Relaxed surfaces of GaYBaTaN3 (P21/m)

Miller indices refer to the conventional cell with roughly a = 7.9 Å, b = 4.2 Å, c = 15.4 Å, beta = 97.4°. A slab's termination, or an adsorbate's site, needn't be the most stable one. Unless it was free, the lattice is the bulk crystal's, which may come from another functional.

A (001) slab (4 Ba, 4 Ga, 12 N, 4 Ta and 4 Y atoms), relaxed in r2SCAN:
28
Lattice="4.1287 0 0 0 7.9235 0 0 0 28.2181" pbc="T T F"
Ba 3.097 2.249 7.919
Ba 3.097 6.213 7.887
N 1.032 0.26 8.038
N 1.032 4.243 8.031
Ta 1.032 0.273 9.907
Ta 1.032 4.229 9.898
N 3.097 0.275 10.323
N 3.097 4.223 10.326
N 1.032 2.253 10.454
N 1.032 6.208 10.494
Y 3.097 6.227 11.549
Y 3.097 2.253 11.609
Ga 1.032 0.578 13.73
Ga 1.032 3.32 13.959
Ga 3.097 4.603 14.259
Ga 3.097 7.346 14.488
Y 1.032 5.671 16.609
Y 1.032 1.696 16.669
N 3.097 1.715 17.725
N 3.097 5.67 17.764
N 1.032 3.701 17.892
N 1.032 7.648 17.895
Ta 3.097 3.695 18.32
Ta 3.097 7.65 18.311
N 3.097 3.681 20.187
N 3.097 7.664 20.181
Ba 1.032 1.71 20.331
Ba 1.032 5.675 20.299

A (001) slab with Ba4N12Ta4Y4 beyond the crystal's formula (8 Ba, 4 Ga, 24 N, 8 Ta and 8 Y atoms), relaxed in r2SCAN:
52
Lattice="4.1287 0 0 0 7.9235 0 0 0 41.1574" pbc="T T F"
Y 1.032 0.016 8.096
Y 1.032 3.978 8.097
N 3.097 0.016 9.056
N 3.097 3.977 9.057
N 1.032 1.997 9.21
N 1.032 5.959 9.211
Ta 3.097 1.996 9.684
Ta 3.097 5.959 9.683
N 3.097 1.996 11.548
N 3.097 5.958 11.548
Ba 1.032 0.017 11.814
Ba 1.032 3.975 11.813
Ba 3.097 1.994 14.592
N 1.032 3.992 14.588
Ba 3.097 5.955 14.569
N 1.032 7.918 14.588
Ta 1.032 0.011 16.492
Ta 1.032 3.975 16.492
N 3.097 0.01 16.886
N 3.097 3.976 16.887
N 1.032 1.993 16.965
N 1.032 5.955 17.062
Y 3.097 1.992 18.197
Y 3.097 5.955 18.166
Ga 1.032 0.504 20.174
Ga 1.032 3.454 20.183
Ga 3.097 4.469 20.975
Ga 3.097 7.42 20.983
Y 1.032 1.968 22.991
Y 1.032 5.932 22.96
N 3.097 1.969 24.096
N 3.097 5.931 24.192
N 1.032 3.948 24.271
N 1.032 7.913 24.272
Ta 3.097 3.949 24.665
Ta 3.097 7.912 24.666
N 3.097 0.005 26.57
Ba 1.032 1.968 26.589
N 3.097 3.932 26.569
Ba 1.032 5.93 26.566
Ba 3.097 3.948 29.345
Ba 3.097 7.907 29.344
N 1.032 1.965 29.609
N 1.032 5.927 29.609
Ta 1.032 1.965 31.474
Ta 1.032 5.927 31.474
N 3.097 1.965 31.947
N 3.097 5.927 31.947
N 1.032 3.946 32.101
N 1.032 7.908 32.101
Y 3.097 3.946 33.061
Y 3.097 7.908 33.061

A (001) slab with Ba8N24Ta8Y6 beyond the crystal's formula (16 Ba, 8 Ga, 48 N, 16 Ta and 14 Y atoms), relaxed in r2SCAN:
102
Lattice="7.9235 0 0 0 8.2574 0 0 0 41.1574" pbc="T T F"
Y 0.032 7.225 7.938
Y 0.031 3.097 8.053
Y 3.994 7.225 8.098
N 0.032 1.01 8.83
N 0.032 5.183 8.83
N 1.968 7.225 9.046
N 6.02 7.225 9.047
N 3.994 0.934 9.203
N 3.994 5.259 9.203
N 1.867 3.097 9.321
N 6.12 3.097 9.323
Ta 2.017 1.068 9.595
Ta 5.97 1.068 9.596
Ta 2.017 5.125 9.595
Ta 5.971 5.125 9.596
Ba 3.992 3.097 11.433
N 1.956 0.991 11.468
N 6.032 0.991 11.469
N 1.955 5.203 11.468
N 6.032 5.203 11.469
Ba 0.034 7.226 11.638
Ba 3.991 7.225 11.601
Ba 0.035 3.097 11.669
Ba 2.02 1.039 14.39
Ba 5.967 1.039 14.366
Ba 2.02 5.155 14.39
Ba 5.967 5.155 14.366
N 0.024 3.097 14.518
N 4.003 3.097 14.499
N 0.024 7.226 14.504
N 4.003 7.225 14.499
Ta 0.036 3.097 16.394
Ta 3.99 3.097 16.378
Ta 0.036 7.226 16.383
Ta 3.99 7.226 16.379
N 0.039 1.031 16.816
N 3.987 1.032 16.808
N 0.039 5.162 16.816
N 3.987 5.162 16.808
N 2.016 3.097 16.934
N 2.015 7.226 16.927
N 5.973 3.097 16.979
N 5.974 7.226 16.973
Y 5.975 1.031 18.028
Y 5.975 5.162 18.027
Y 2.016 1.031 18.085
Y 2.016 5.162 18.085
Ga 0.592 3.098 20.283
Ga 3.361 3.097 20.313
Ga 0.596 7.224 20.283
Ga 3.357 7.224 20.311
Ga 4.562 1.031 20.845
Ga 4.566 5.162 20.846
Ga 7.332 1.031 20.874
Ga 7.328 5.162 20.874
Y 1.949 3.098 23.13
Y 5.908 3.098 23.072
Y 1.949 7.224 23.13
Y 5.908 7.224 23.073
N 1.951 1.032 24.178
N 5.908 1.032 24.223
N 1.95 5.161 24.184
N 5.909 5.161 24.23
N 3.936 3.097 24.349
N 7.884 3.097 24.341
N 3.936 7.225 24.349
N 7.884 7.224 24.342
Ta 3.933 1.032 24.779
Ta 7.887 1.032 24.763
Ta 3.933 5.161 24.778
Ta 7.887 5.161 24.774
N 7.9 1.032 26.64
N 3.921 1.032 26.659
N 3.921 5.161 26.658
N 7.9 5.161 26.653
Ba 1.956 3.09 26.791
Ba 5.904 3.09 26.767
Ba 1.956 7.232 26.791
Ba 5.904 7.231 26.767
Ba 7.889 1.032 29.488
Ba 7.889 5.161 29.519
Ba 3.932 5.161 29.557
Ba 3.931 1.032 29.724
N 1.892 3.138 29.688
N 5.968 3.138 29.689
N 1.892 7.183 29.688
N 5.968 7.184 29.69
Ta 1.953 3.061 31.561
Ta 5.906 3.061 31.562
Ta 1.953 7.261 31.561
Ta 5.906 7.261 31.562
N 1.803 1.032 31.834
N 6.056 1.032 31.836
N 3.929 3.195 31.955
N 3.929 7.127 31.955
N 1.903 5.161 32.11
N 5.956 5.161 32.111
N 7.892 3.119 32.327
N 7.892 7.203 32.328
Y 7.892 1.032 33.105
Y 3.929 5.161 33.06
Y 7.892 5.161 33.219
